Relaxed structures from a DFT study of an ordered monolayer of the phosphonic acid C6H6F9O3P (R-PO(OH)2 → RPO3H* + H*, R = 1H,1H,2H,2H-perfluorohexyl, H* on a surface anion) on bare Cu2O(111)

They can include metastable forms, forms that only their symmetry keeps from distorting, and reference structures, such as a clean host or a free molecule. Many lattices were held, and may come from another functional. Learned potentials proposed many of the starting structures, and made any amorphous part.

A slab (6 C, 16 Cu, 9 F, 6 H, 11 O and 1 P atoms), relaxed in rev-vdW-DF2 with the first 12 atoms held:
49
Lattice="2.9912 -5.1809 0 2.9912 5.1809 0 0 0 36" pbc="T T F"
O 3.5 1.739 1
Cu 1.951 -2.578 1.627
Cu 3.378 0.077 1.687
Cu 2.124 2.662 1.716
O 3.496 -1.709 2.111
Cu 0.98 -0.497 2.224
O 2.842 -4.786 3.472
Cu 3.041 -1.505 3.914
Cu 1.334 1.229 4.211
Cu 4.325 1.218 4.158
Cu 2.772 3.872 4.253
O 2.842 2.11 4.836
O 2.767 -1.352 5.784
Cu 1.285 -0.494 6.539
Cu 4.254 -0.505 6.55
Cu 2.775 -3.06 6.561
Cu 2.805 2.081 6.67
O 5.76 0.372 7.241
O 2.765 2.098 8.506
Cu 1.318 -2.183 8.949
Cu 4.205 -2.172 8.927
Cu 2.802 -4.762 9.1
Cu 2.771 0.36 9.121
O 2.762 -1.365 9.811
H 2.756 -1.677 10.82
O 2.832 -4.818 10.953
O 1.977 1.452 11.72
P 3.367 -3.837 12.001
O 2.759 -2.449 12.075
H 2.376 2.284 12.05
H 4.202 -0.273 13.207
H 0.834 -0.473 13.418
C 0.267 0.462 13.569
C 4.808 0.171 14.016
H 0.797 1.051 14.333
H 4.312 1.095 14.352
F 2.3 3.127 14.708
F 2.649 -1.701 14.989
C 4.842 -0.815 15.168
C 3.472 -1.051 15.878
F 5.743 -0.401 16.124
F 2.916 0.167 16.156
F 4.088 -3.09 16.941
F 4.29 2.384 17.052
C 3.52 -1.875 17.206
C 2.139 -2.144 17.887
F 4.283 -1.216 18.125
F 1.563 -0.989 18.28
F 2.344 -2.92 18.976

A slab (6 C, 16 Cu, 9 F, 6 H, 11 O and 1 P atoms), relaxed in rev-vdW-DF2 with the first 12 atoms held:
49
Lattice="2.9912 -5.1809 0 2.9912 5.1809 0 0 0 36" pbc="T T F"
O 3.5 1.739 1
Cu 1.951 -2.578 1.627
Cu 3.378 0.077 1.687
Cu 2.124 2.662 1.716
O 3.496 -1.709 2.111
Cu 0.98 -0.497 2.224
O 2.842 -4.786 3.472
Cu 3.041 -1.505 3.914
Cu 1.334 1.229 4.211
Cu 4.325 1.218 4.158
Cu 2.772 3.872 4.253
O 2.842 2.11 4.836
O 2.77 -1.36 5.791
Cu 2.778 -3.065 6.576
Cu 1.296 -0.495 6.563
Cu 4.254 -0.505 6.566
Cu 2.805 2.107 6.662
O 5.766 0.371 7.264
O 2.765 2.108 8.488
Cu 4.234 -2.191 9.01
Cu 2.736 0.328 8.967
Cu 5.781 0.286 9.123
Cu 4.245 2.96 9.226
O 2.802 -1.33 9.86
H 2.949 -1.191 10.83
O 5.772 0.24 10.997
O 3.815 1.972 11.309
P 4.694 0.889 11.867
O 3.757 -0.39 12.343
H 3.014 -0.057 12.89
H 3.471 -3.186 12.952
C 2.558 -3.662 13.351
H 4.128 3.172 13.43
H 2.887 -4.486 14.003
C 1.763 -2.595 14.126
H 2.457 -1.91 14.637
F 2.953 1.086 14.666
F 2.025 3.487 15.114
C 3.869 2 15.2
C 3.023 3.069 15.967
F 4.624 1.296 16.11
F 0.829 -1.033 16.235
F 1.623 1.487 17.059
F 3.404 -1.191 17.237
C 2.377 2.6 17.308
C 4.448 -1.541 18.024
F 3.367 2.284 18.193
F 5.142 -0.432 18.355
F 3.963 -2.103 19.152

A slab (6 C, 16 Cu, 9 F, 6 H, 11 O and 1 P atoms), relaxed in rev-vdW-DF2 with the first 12 atoms held:
49
Lattice="2.9912 -5.1809 0 2.9912 5.1809 0 0 0 36" pbc="T T F"
O 3.5 1.739 1
Cu 1.951 -2.578 1.627
Cu 3.378 0.077 1.687
Cu 2.124 2.662 1.716
O 3.496 -1.709 2.111
Cu 0.98 -0.497 2.224
O 2.842 -4.786 3.472
Cu 3.041 -1.505 3.914
Cu 1.334 1.229 4.211
Cu 4.325 1.218 4.158
Cu 2.772 3.872 4.253
O 2.842 2.11 4.836
O 2.77 -1.353 5.786
Cu 1.285 -0.492 6.545
Cu 2.778 -3.064 6.564
Cu 4.259 -0.501 6.553
Cu 2.812 2.075 6.669
O 5.761 0.371 7.264
O 2.797 2.094 8.509
Cu 1.354 -2.169 8.91
Cu 4.256 -2.174 8.961
Cu 2.85 -4.735 9.128
Cu 2.804 0.352 9.098
O 2.796 -1.366 9.789
H 2.712 -1.724 10.816
O 3.087 -4.708 10.97
O 2.635 -2.345 12.024
P 2.559 -3.861 12.135
H 3.777 0.007 12.269
O 3.988 0.962 12.365
H 3.402 3.83 13.318
H 1.541 0.946 13.381
C 3.46 -4.358 13.616
C 3.15 4.578 14.089
H 5.072 -0.7 14.343
H 3.206 -3.625 14.397
F 2.308 -1.06 15.015
F 3.706 1.904 15.166
C 0.965 -0.928 15.335
C 3.5 2.942 16.047
F 0.873 0.099 16.25
F 2.155 3.034 16.284
F 2.554 -2.73 17.161
F 3.833 0.214 17.275
C 4.208 2.593 17.395
C 3.712 1.283 18.094
F 1.027 -1.572 18.286
F 2.423 1.4 18.478
F 4.474 1.07 19.191

A slab (16 Cu and 8 O atoms), relaxed in rev-vdW-DF2 with the first 12 atoms held:
24
Lattice="2.9912 -5.1809 0 2.9912 5.1809 0 0 0 36" pbc="T T F"
O 3.5 1.739 1
Cu 1.951 -2.578 1.627
Cu 3.378 0.077 1.687
Cu 2.124 2.662 1.716
O 3.496 -1.709 2.111
Cu 0.98 -0.497 2.224
O 2.842 -4.786 3.472
Cu 3.041 -1.505 3.914
Cu 1.334 1.229 4.211
Cu 4.325 1.218 4.158
Cu 2.772 3.872 4.253
O 2.842 2.11 4.836
O 2.806 -1.314 5.764
Cu 2.794 -3.076 6.393
Cu 1.312 -0.436 6.444
Cu 4.299 -0.453 6.494
Cu 3.009 2.232 6.698
O 2.809 -4.784 7.189
O 3.364 2.476 8.534
Cu 0.809 1.227 8.592
Cu 1.978 -1.886 9.027
Cu 3.259 0.692 9.05
Cu 4.818 -1.836 9.105
O 3.369 -0.974 9.773

A slab (12 C, 48 Cu, 18 F, 12 H, 30 O and 2 P atoms), relaxed in rev-vdW-DF2 with the first 36 atoms held:
122
Lattice="8.9736 5.1809 0 0 10.3618 0 0 0 36" pbc="T T F"
O 0.509 6.92 1
O 6.491 6.92 1
O 3.5 12.101 1
Cu 1.951 7.784 1.627
Cu 7.934 7.784 1.627
Cu 4.942 12.965 1.627
Cu 2.124 2.662 1.716
Cu 0.387 5.258 1.687
Cu 6.369 5.258 1.687
Cu 5.116 7.843 1.716
Cu 3.378 10.439 1.687
Cu 8.107 13.024 1.716
O 0.505 3.472 2.111
O 3.496 8.653 2.111
O 6.487 13.834 2.111
Cu 3.972 4.684 2.224
Cu 0.98 9.865 2.224
Cu 6.963 9.865 2.224
O 2.842 5.576 3.472
O 8.824 5.576 3.472
O 5.833 10.757 3.472
Cu 0.05 3.676 3.914
Cu 6.032 3.676 3.914
Cu 3.041 8.857 3.914
Cu 1.334 1.229 4.211
Cu 1.334 6.399 4.158
Cu 4.325 6.41 4.211
Cu 7.316 6.399 4.158
Cu 4.325 11.579 4.158
Cu 7.316 11.591 4.211
Cu 2.772 3.872 4.253
Cu 5.763 9.053 4.253
Cu 8.754 14.234 4.253
O 2.842 2.11 4.836
O 5.833 7.291 4.836
O 8.824 12.472 4.836
O 5.726 3.846 5.74
O 2.763 9.003 5.762
O 8.713 9.038 5.758
Cu 1.232 4.691 6.533
Cu 8.723 7.325 6.504
Cu 1.295 9.883 6.52
Cu 4.232 9.881 6.526
Cu 7.242 9.913 6.514
Cu 4.261 4.642 6.598
Cu 7.212 4.657 6.566
Cu 2.787 7.302 6.557
Cu 2.779 2.126 6.692
Cu 5.774 7.299 6.701
Cu 8.784 12.496 6.678
Cu 5.728 12.565 6.653
O 2.755 5.543 7.214
O 8.736 5.576 7.156
O 5.732 10.776 7.199
O 2.761 2.187 8.531
O 8.703 12.544 8.504
Cu 5.74 5.27 8.612
O 5.73 7.194 8.563
Cu 7.013 13.546 8.73
Cu 4.44 3.214 8.805
Cu 8.681 10.722 8.833
Cu 1.169 3.025 8.938
Cu 1.318 8.222 8.917
Cu 2.752 10.743 8.94
Cu 8.54 5.524 8.997
Cu 4.197 8.164 8.958
Cu 7.244 8.154 9.012
Cu 5.765 10.987 9.037
Cu 2.78 5.592 9.069
O 2.767 9.062 9.621
O 8.687 9.067 9.671
O 4.554 3.117 10.826
O 7.1 13.492 10.795
O 8.41 5.305 10.874
O 2.662 5.817 10.9
O 5.842 11.258 10.863
H 0.029 4.449 11.021
H 7.811 14.842 11.018
P 5.841 12.74 11.302
H 8.04 6.068 11.362
H 3.34 3.4 11.656
O 0.373 4.969 11.866
P 1.927 5.074 12.012
O 2.481 3.619 12.203
F 5.795 5.16 12.571
F 7.143 7.536 12.66
H 1.431 7.928 12.705
H 3.19 7.77 12.766
C 5.871 12.702 13.123
C 2.262 7.53 13.31
H 7.769 13.755 13.302
H 6.219 11.692 13.383
C 2.146 6.013 13.538
H 4.835 12.788 13.484
F 2.033 10.363 13.574
C 6.206 4.756 13.837
F 8.424 5.615 13.814
C 6.791 13.723 13.805
H 3.053 5.634 14.027
C 6.804 7.318 13.977
F 5.461 7.483 14.109
H 1.292 5.768 14.191
F 7.228 9.637 14.275
F 4.044 9.783 14.291
C 7.188 5.851 14.357
F 5.081 4.784 14.639
C 2.254 8.25 14.647
C 2.704 9.745 14.591
F 8.849 8.252 14.813
C 7.508 8.429 14.819
F 2.843 2.338 14.866
H 6.972 13.433 14.853
F 0.971 8.223 15.186
F 3.073 7.613 15.556
F 7.282 5.74 15.715
C 2.484 10.564 15.909
F 4.527 11.842 15.999
C 3.178 11.964 15.951
F 7.064 8.423 16.092
F 1.149 10.781 16.086
F 2.958 9.855 16.975
F 2.773 2.259 17.06

A slab (12 C, 48 Cu, 18 F, 12 H, 30 O and 2 P atoms), relaxed in rev-vdW-DF2 with the first 36 atoms held:
122
Lattice="-2.9912 15.5427 0 -5.9824 0 0 0 0 36" pbc="T T F"
O -2.482 1.739 1
O -5.474 6.92 1
O -2.482 12.101 1
Cu -1.04 2.603 1.627
Cu -4.031 7.784 1.627
Cu -7.022 12.965 1.627
Cu -2.604 0.077 1.687
Cu -3.858 2.662 1.716
Cu -5.595 5.258 1.687
Cu -6.849 7.843 1.716
Cu -2.604 10.439 1.687
Cu -3.858 13.024 1.716
O -5.477 3.472 2.111
O -2.486 8.653 2.111
O -5.477 13.834 2.111
Cu -2.011 4.684 2.224
Cu -5.002 9.865 2.224
Cu -7.993 15.046 2.224
O -0.15 0.395 3.472
O -3.141 5.576 3.472
O -6.132 10.757 3.472
Cu -5.933 3.676 3.914
Cu -2.941 8.857 3.914
Cu -5.933 14.038 3.914
Cu -4.649 1.229 4.211
Cu -1.657 1.218 4.158
Cu -4.649 6.399 4.158
Cu -1.658 6.41 4.211
Cu -7.64 11.579 4.158
Cu -4.649 11.591 4.211
Cu -3.211 3.872 4.253
Cu -6.202 9.053 4.253
Cu -3.211 14.234 4.253
O -3.14 2.11 4.836
O -6.132 7.291 4.836
O -3.14 12.472 4.836
O -6.311 3.875 5.76
O -3.237 8.99 5.773
O -6.158 14.181 5.784
Cu -6.194 2.109 6.368
Cu -4.824 4.73 6.523
Cu -1.815 4.73 6.541
Cu -7.743 9.852 6.548
Cu -4.711 9.855 6.535
Cu -4.656 15.035 6.49
Cu -7.619 15.055 6.531
Cu -3.281 7.293 6.573
Cu -6.171 12.471 6.556
Cu -3.355 2.219 6.682
Cu -6.268 7.299 6.673
Cu -3.124 12.454 6.672
O -0.161 0.377 7.148
O -6.223 10.723 7.22
O -3.33 5.56 7.289
O -3.685 2.333 8.526
O -6.372 7.325 8.506
O -3.097 12.507 8.514
Cu -0.909 1.23 8.66
Cu -4.676 13.426 8.81
Cu -3.197 10.687 8.888
Cu -7.491 13.379 8.868
Cu -3.33 0.593 9.017
Cu -6.541 5.562 9.048
Cu -4.8 8.173 9.031
Cu -5.271 3.12 9.102
Cu -1.908 8.21 9.078
Cu -6.114 10.946 9.062
Cu -2.185 3.163 9.249
Cu -3.534 5.58 9.152
O -6.084 14.388 9.671
O -3.366 9.075 9.777
O -6.681 3.948 9.942
H -6.038 14.274 10.646
O -6.027 11.362 10.871
O -3.653 5.373 10.992
H -3.695 9.545 11.033
H -6.243 4.318 11.441
O -5.463 7.093 11.5
F -8.004 15.156 11.633
F -3.719 13.1 11.736
O -4.05 10.039 11.941
F -0.913 0.738 11.967
P -4.751 5.834 11.975
H -6.044 8.256 11.95
P -5.548 10.459 12.018
O -6.467 9.215 12.207
F -4.411 2.053 12.304
O -5.781 4.664 12.278
C -5.82 0.169 12.593
F -5.469 14.147 12.613
C -4.269 13.507 12.935
H -2.758 7.79 13.093
C -4.999 1.317 13.275
C -5.681 11.432 13.539
H -6.626 11.995 13.494
C -3.316 14.581 13.548
C -3.976 6.031 13.603
H -3.141 5.313 13.658
C -3.498 7.464 13.842
H -4.347 8.16 13.777
H -3.562 11.767 13.902
C -4.497 12.346 13.878
F -5.802 2.103 14.011
F -8.187 13.919 14.013
F -4.027 0.808 14.069
H -4.727 5.745 14.355
H -5.776 10.708 14.36
F -2.113 9.781 14.546
F -3.948 15.165 14.612
H -4.653 12.766 14.885
C -2.87 7.623 15.21
F -1.63 7.006 15.265
C -2.675 9.118 15.605
F -3.918 9.667 15.822
F -3.649 7.049 16.194
F -7.696 11.767 16.395
F -6.466 9.188 16.523
C -7.773 9.404 16.858
C -7.873 10.868 17.402
F -2.129 8.569 17.88
F -3.089 11.098 17.977
F -6.906 11.067 18.323

A slab (12 C, 48 Cu, 18 F, 12 H, 30 O and 2 P atoms), relaxed in rev-vdW-DF2 with the first 36 atoms held:
122
Lattice="8.9736 5.1809 0 0 10.3618 0 0 0 36" pbc="T T F"
O 0.509 6.92 1
O 6.491 6.92 1
O 3.5 12.101 1
Cu 1.951 7.784 1.627
Cu 7.934 7.784 1.627
Cu 4.942 12.965 1.627
Cu 2.124 2.662 1.716
Cu 0.387 5.258 1.687
Cu 6.369 5.258 1.687
Cu 5.116 7.843 1.716
Cu 3.378 10.439 1.687
Cu 8.107 13.024 1.716
O 0.505 3.472 2.111
O 3.496 8.653 2.111
O 6.487 13.834 2.111
Cu 3.972 4.684 2.224
Cu 0.98 9.865 2.224
Cu 6.963 9.865 2.224
O 2.842 5.576 3.472
O 8.824 5.576 3.472
O 5.833 10.757 3.472
Cu 0.05 3.676 3.914
Cu 6.032 3.676 3.914
Cu 3.041 8.857 3.914
Cu 1.334 1.229 4.211
Cu 1.334 6.399 4.158
Cu 4.325 6.41 4.211
Cu 7.316 6.399 4.158
Cu 4.325 11.579 4.158
Cu 7.316 11.591 4.211
Cu 2.772 3.872 4.253
Cu 5.763 9.053 4.253
Cu 8.754 14.234 4.253
O 2.842 2.11 4.836
O 5.833 7.291 4.836
O 8.824 12.472 4.836
O 5.697 3.888 5.765
O 2.792 9.001 5.781
O 8.725 8.98 5.77
Cu 4.302 9.916 6.414
Cu 1.229 4.657 6.533
Cu 4.225 4.737 6.54
Cu 7.212 4.688 6.516
Cu 2.733 7.292 6.543
Cu 8.75 7.261 6.502
Cu 1.288 9.833 6.496
Cu 7.262 9.883 6.498
Cu 5.74 12.543 6.508
Cu 2.729 1.99 6.683
Cu 5.667 7.325 6.672
Cu 8.794 12.425 6.683
O 8.756 5.514 7.175
O 2.704 5.558 7.249
O 5.787 10.809 7.16
O 2.593 1.911 8.538
O 5.488 7.367 8.506
O 8.723 12.4 8.533
Cu 1.041 2.898 8.884
Cu 5.117 10.416 8.898
Cu 7.159 13.332 8.854
Cu 4.144 2.779 9.019
Cu 5.506 5.563 8.973
Cu 8.455 5.597 8.995
Cu 7.028 8.276 8.998
Cu 8.673 10.611 9.041
Cu 2.587 5.435 9.097
Cu 1.236 8.14 9.153
Cu 4.017 8.23 9.228
Cu 2.647 10.581 9.308
O 5.624 3.767 9.636
O 8.588 8.913 9.741
O 2.575 8.941 10.136
H 5.727 3.84 10.611
O 7.92 5.651 10.757
O 2.493 5.263 10.939
H 8.863 8.278 11.061
O 4.819 6.204 11.438
H 2.663 8.086 11.572
F 5.879 11.792 11.666
O 0.129 2.482 11.889
P 3.384 6.034 11.931
F 8.394 13.15 11.98
P 8.197 6.398 12.058
H 5.972 6.56 12.223
O 2.719 7.423 12.339
F 6.489 3.878 12.409
F 7.544 10.494 12.35
F 5.21 9.254 12.512
H 0.964 10.049 12.568
O 6.861 6.781 12.762
C 6.481 11.231 12.771
C 7.59 13.61 13
C 0.154 0.134 13.171
H 3.844 4.133 13.234
H 1.272 4.509 13.204
C 5.429 10.256 13.388
C 3.357 5.093 13.474
F 4.256 10.893 13.61
C 7.001 12.361 13.727
H 0.635 0.766 13.932
C 8.322 14.584 13.901
C 1.94 4.858 14.009
H 3.989 5.612 14.213
H 1.521 5.786 14.424
F 2.33 2.578 14.543
H 0.044 8.819 14.525
F 7.967 11.812 14.526
F 5.977 12.785 14.534
H 7.571 4.674 14.568
F 5.881 9.741 14.553
F 8.614 8.456 14.768
C 1.936 3.791 15.084
C 0.542 3.598 15.751
F 2.833 4.083 16.096
F 0.171 4.799 16.297
F 7.33 6.624 16.292
F 1.02 1.352 16.479
C 0.427 2.521 16.878
C 7.929 7.341 17.274
F 7.197 8.451 17.509
F 1.062 2.973 17.993
F 7.95 6.586 18.394

A slab (48 Cu and 24 O atoms), relaxed in rev-vdW-DF2 with the first 36 atoms held:
72
Lattice="8.9736 5.1809 0 0 10.3618 0 0 0 36" pbc="T T F"
O 0.509 6.92 1
O 6.491 6.92 1
O 3.5 12.101 1
Cu 1.951 7.784 1.627
Cu 7.934 7.784 1.627
Cu 4.942 12.965 1.627
Cu 2.124 2.662 1.716
Cu 0.387 5.258 1.687
Cu 6.369 5.258 1.687
Cu 5.116 7.843 1.716
Cu 3.378 10.439 1.687
Cu 8.107 13.024 1.716
O 0.505 3.472 2.111
O 3.496 8.653 2.111
O 6.487 13.834 2.111
Cu 3.972 4.684 2.224
Cu 0.98 9.865 2.224
Cu 6.963 9.865 2.224
O 2.842 5.576 3.472
O 8.824 5.576 3.472
O 5.833 10.757 3.472
Cu 0.05 3.676 3.914
Cu 6.032 3.676 3.914
Cu 3.041 8.857 3.914
Cu 1.334 1.229 4.211
Cu 1.334 6.399 4.158
Cu 4.325 6.41 4.211
Cu 7.316 6.399 4.158
Cu 4.325 11.579 4.158
Cu 7.316 11.591 4.211
Cu 2.772 3.872 4.253
Cu 5.763 9.053 4.253
Cu 8.754 14.234 4.253
O 2.842 2.11 4.836
O 5.833 7.291 4.836
O 8.824 12.472 4.836
O 5.77 3.857 5.766
O 8.784 8.894 5.785
O 2.671 9.119 5.751
Cu 1.294 4.679 6.404
Cu 7.32 4.755 6.353
Cu 4.242 9.915 6.394
Cu 4.284 4.754 6.458
Cu 2.696 7.396 6.468
Cu 7.295 9.781 6.47
Cu 5.807 12.48 6.46
Cu 8.715 7.224 6.631
Cu 1.182 9.889 6.589
Cu 2.824 2.121 6.692
Cu 5.617 7.342 6.684
Cu 8.736 12.275 6.684
O 2.764 5.643 7.082
O 5.806 10.714 7.072
O 8.701 5.534 7.433
O 5.342 7.408 8.532
O 8.629 12.058 8.537
O 2.842 2.167 8.563
Cu 7.556 4.872 8.802
Cu 2.39 5.022 8.845
Cu 5.096 10.736 8.84
Cu 4.421 3.076 9.011
Cu 5.243 5.584 8.96
Cu 1.059 8.035 8.972
Cu 7.041 8.043 8.983
Cu 3.858 8.389 9.04
Cu 6.997 12.881 8.961
Cu 1.209 2.87 9.099
Cu 8.737 10.289 9.066
Cu 2.638 10.759 9.09
O 5.955 3.958 9.621
O 2.329 9.097 9.735
O 8.592 8.611 9.758

A slab (6 C, 32 Cu, 9 F, 6 H, 19 O and 1 P atoms), relaxed in rev-vdW-DF2 with the first 24 atoms held:
73
Lattice="0 10.3618 0 -5.9824 0 0 0 0 36" pbc="T T F"
O -2.482 1.739 1
O -5.474 6.92 1
Cu -1.04 2.603 1.627
Cu -4.031 7.784 1.627
Cu -2.604 0.077 1.687
Cu -3.858 2.662 1.716
Cu -5.595 5.258 1.687
Cu -0.867 7.843 1.716
O -5.477 3.472 2.111
O -2.486 8.653 2.111
Cu -2.011 4.684 2.224
Cu -5.002 9.865 2.224
O -0.15 0.395 3.472
O -3.141 5.576 3.472
Cu -5.933 3.676 3.914
Cu -2.941 8.857 3.914
Cu -4.649 1.229 4.211
Cu -1.657 1.218 4.158
Cu -4.649 6.399 4.158
Cu -1.658 6.41 4.211
Cu -3.211 3.872 4.253
Cu -0.219 9.053 4.253
O -3.14 2.11 4.836
O -0.149 7.291 4.836
O -0.232 3.858 5.77
O -3.292 9.025 5.756
Cu -3.189 7.242 6.326
Cu -0.255 2.148 6.538
Cu -4.714 4.693 6.498
Cu -1.699 4.712 6.541
Cu -4.769 9.888 6.513
Cu -1.812 9.903 6.487
Cu -3.224 2.08 6.678
Cu -0.419 7.41 6.69
O -0.304 0.392 7.188
O -3.218 5.546 7.195
O -3.275 2.136 8.524
O -0.832 7.591 8.514
Cu -4.029 6.586 8.567
Cu -1.679 3.049 8.817
Cu -4.853 3.069 8.829
Cu -0.328 0.738 9.012
Cu -0.467 5.855 9.001
Cu -3.53 0.38 9.093
Cu -2.367 8.323 9.339
Cu -5.327 8.388 9.348
O -0.283 4.087 9.639
O -3.826 9.2 10.057
H -0.285 3.973 10.613
O -0.426 1.057 10.845
F -3.207 4.909 11.126
O -0.877 8.884 11.078
H -4.314 9.626 11.563
F -2.865 2.158 11.782
P -0.397 10.157 11.754
F -4.852 6.753 12.114
O -4.901 9.958 12.329
F -4.776 4.03 12.419
C -3.618 4.761 12.426
F -1.302 4.423 12.716
C -3.974 6.181 12.966
F -2.862 6.944 13.044
C -2.582 2.436 13.108
H -2.397 10.221 13.068
C -1.366 0.212 13.236
H -0.452 2.204 13.17
C -2.508 3.99 13.217
C -1.34 1.714 13.593
F -3.683 2.038 13.846
H -0.956 9.978 14.065
F -4.554 6.102 14.184
F -2.553 4.339 14.539
H -1.307 1.859 14.685

A slab (6 C, 32 Cu, 9 F, 6 H, 19 O and 1 P atoms), relaxed in rev-vdW-DF2 with the first 24 atoms held:
73
Lattice="0 10.3618 0 -5.9824 0 0 0 0 36" pbc="T T F"
O -2.482 1.739 1
O -5.474 6.92 1
Cu -1.04 2.603 1.627
Cu -4.031 7.784 1.627
Cu -2.604 0.077 1.687
Cu -3.858 2.662 1.716
Cu -5.595 5.258 1.687
Cu -0.867 7.843 1.716
O -5.477 3.472 2.111
O -2.486 8.653 2.111
Cu -2.011 4.684 2.224
Cu -5.002 9.865 2.224
O -0.15 0.395 3.472
O -3.141 5.576 3.472
Cu -5.933 3.676 3.914
Cu -2.941 8.857 3.914
Cu -4.649 1.229 4.211
Cu -1.657 1.218 4.158
Cu -4.649 6.399 4.158
Cu -1.658 6.41 4.211
Cu -3.211 3.872 4.253
Cu -0.219 9.053 4.253
O -3.14 2.11 4.836
O -0.149 7.291 4.836
O -0.184 3.862 5.769
O -3.309 9.001 5.758
Cu -0.238 2.148 6.498
Cu -4.656 4.7 6.475
Cu -1.658 4.706 6.524
Cu -3.238 7.276 6.462
Cu -4.78 9.889 6.483
Cu -1.835 9.892 6.481
Cu -3.168 2.195 6.676
Cu -0.406 7.285 6.703
O -0.314 0.397 7.135
O -3.159 5.557 7.19
O -3.185 2.282 8.516
O -0.728 7.336 8.57
Cu -3.398 0.429 8.774
Cu -3.97 6.072 8.831
Cu -0.502 0.433 8.966
Cu -1.59 3.111 8.989
Cu -4.692 3.279 8.959
Cu -5.163 8.242 9.094
Cu -2.318 8.2 9.08
Cu -0.393 5.619 9.216
O -3.732 9.213 9.72
O -0.181 3.915 9.88
O -0.701 0.412 10.799
H -4.06 10.055 11.021
H -5.909 3.081 11.2
O -4.286 0.375 11.767
P -5.756 0.923 11.889
O -5.71 2.481 12.021
F -2.463 4.35 12.085
F -1.983 8.679 12.161
F -0.668 6.42 12.558
F -3.636 6.639 12.755
H -5.424 8.762 13.106
C -2.649 4.59 13.402
C -1.531 8.452 13.44
C -0.367 0.363 13.498
H -1.405 0.714 13.616
C -1.405 6.906 13.61
C -2.761 6.127 13.675
C -0.244 9.202 13.722
F -3.794 3.991 13.793
F -1.62 4.053 14.098
H -5.743 0.897 14.247
F -2.536 8.882 14.3
F -0.717 6.644 14.767
H -5.961 8.997 14.769
F -3.297 6.289 14.92

A slab (6 C, 32 Cu, 9 F, 6 H, 19 O and 1 P atoms), relaxed in rev-vdW-DF2 with the first 24 atoms held:
73
Lattice="0 10.3618 0 -5.9824 0 0 0 0 36" pbc="T T F"
O -2.482 1.739 1
O -5.474 6.92 1
Cu -1.04 2.603 1.627
Cu -4.031 7.784 1.627
Cu -2.604 0.077 1.687
Cu -3.858 2.662 1.716
Cu -5.595 5.258 1.687
Cu -0.867 7.843 1.716
O -5.477 3.472 2.111
O -2.486 8.653 2.111
Cu -2.011 4.684 2.224
Cu -5.002 9.865 2.224
O -0.15 0.395 3.472
O -3.141 5.576 3.472
Cu -5.933 3.676 3.914
Cu -2.941 8.857 3.914
Cu -4.649 1.229 4.211
Cu -1.657 1.218 4.158
Cu -4.649 6.399 4.158
Cu -1.658 6.41 4.211
Cu -3.211 3.872 4.253
Cu -0.219 9.053 4.253
O -3.14 2.11 4.836
O -0.149 7.291 4.836
O -0.143 3.874 5.786
O -3.29 8.996 5.758
Cu -4.789 9.876 6.437
Cu -0.19 2.136 6.46
Cu -4.632 4.718 6.536
Cu -1.618 4.74 6.537
Cu -3.195 7.302 6.545
Cu -1.806 9.862 6.49
Cu -2.996 2.129 6.687
Cu -0.206 7.325 6.684
O -0.308 0.397 7.123
O -3.13 5.572 7.259
O -2.775 2.171 8.543
O -0.27 7.402 8.533
Cu -5.48 0.748 8.808
Cu -0.06 5.593 8.923
Cu -1.872 8.259 8.939
Cu -4.746 8.391 9.005
Cu -3.073 0.422 9.085
Cu -4.354 3.011 9.056
Cu -1.191 2.981 9.082
Cu -3.049 5.549 9.11
O -5.771 3.958 9.794
O -3.262 9.118 9.762
O -2.876 5.423 10.949
H -5.453 4.311 11.013
H -2.181 2.753 11.682
F -0.946 0.454 11.795
O -5.118 4.7 12.025
F -1.481 7.988 12.046
P -3.669 5.209 12.225
H -3.684 2.277 12.522
F -5.417 8.659 12.474
F -2.999 10.306 12.491
C -2.679 2.705 12.668
H -4.061 7.316 12.71
C -1.758 0.344 12.905
C -0.647 8.351 13.036
O -3.696 6.512 13.134
C -2.762 4.094 13.3
H -1.757 4.526 13.443
C -1.883 1.756 13.536
F -0.607 2.24 13.749
C -1.19 9.583 13.826
F -0.473 7.315 13.878
H -3.274 4.059 14.275
F -2.185 9.143 14.647
F -0.166 10.062 14.59
F -2.473 1.605 14.778

A slab (32 Cu and 16 O atoms), relaxed in rev-vdW-DF2 with the first 24 atoms held:
48
Lattice="0 10.3618 0 -5.9824 0 0 0 0 36" pbc="T T F"
O -2.482 1.739 1
O -5.474 6.92 1
Cu -1.04 2.603 1.627
Cu -4.031 7.784 1.627
Cu -2.604 0.077 1.687
Cu -3.858 2.662 1.716
Cu -5.595 5.258 1.687
Cu -0.867 7.843 1.716
O -5.477 3.472 2.111
O -2.486 8.653 2.111
Cu -2.011 4.684 2.224
Cu -5.002 9.865 2.224
O -0.15 0.395 3.472
O -3.141 5.576 3.472
Cu -5.933 3.676 3.914
Cu -2.941 8.857 3.914
Cu -4.649 1.229 4.211
Cu -1.657 1.218 4.158
Cu -4.649 6.399 4.158
Cu -1.658 6.41 4.211
Cu -3.211 3.872 4.253
Cu -0.219 9.053 4.253
O -3.14 2.11 4.836
O -0.149 7.291 4.836
O -0.307 3.865 5.748
O -3.273 9.06 5.749
Cu -4.768 4.708 6.432
Cu -3.245 7.293 6.359
Cu -1.728 9.931 6.359
Cu -0.288 2.152 6.496
Cu -1.784 4.741 6.489
Cu -4.766 9.911 6.481
Cu -3.351 2.158 6.683
Cu -0.477 7.379 6.696
O -0.265 0.422 7.199
O -3.293 5.593 7.165
O -3.601 2.276 8.532
Cu -4.379 6.452 8.479
O -1.045 7.589 8.507
Cu -1.403 0.428 8.741
Cu -1.984 3.098 8.946
Cu -5.128 3.266 8.921
Cu -0.75 5.804 8.975
Cu -3.79 0.539 9.139
Cu -5.519 8.472 9.145
Cu -2.609 8.458 9.069
O -0.609 4.103 9.594
O -4.053 9.259 9.874
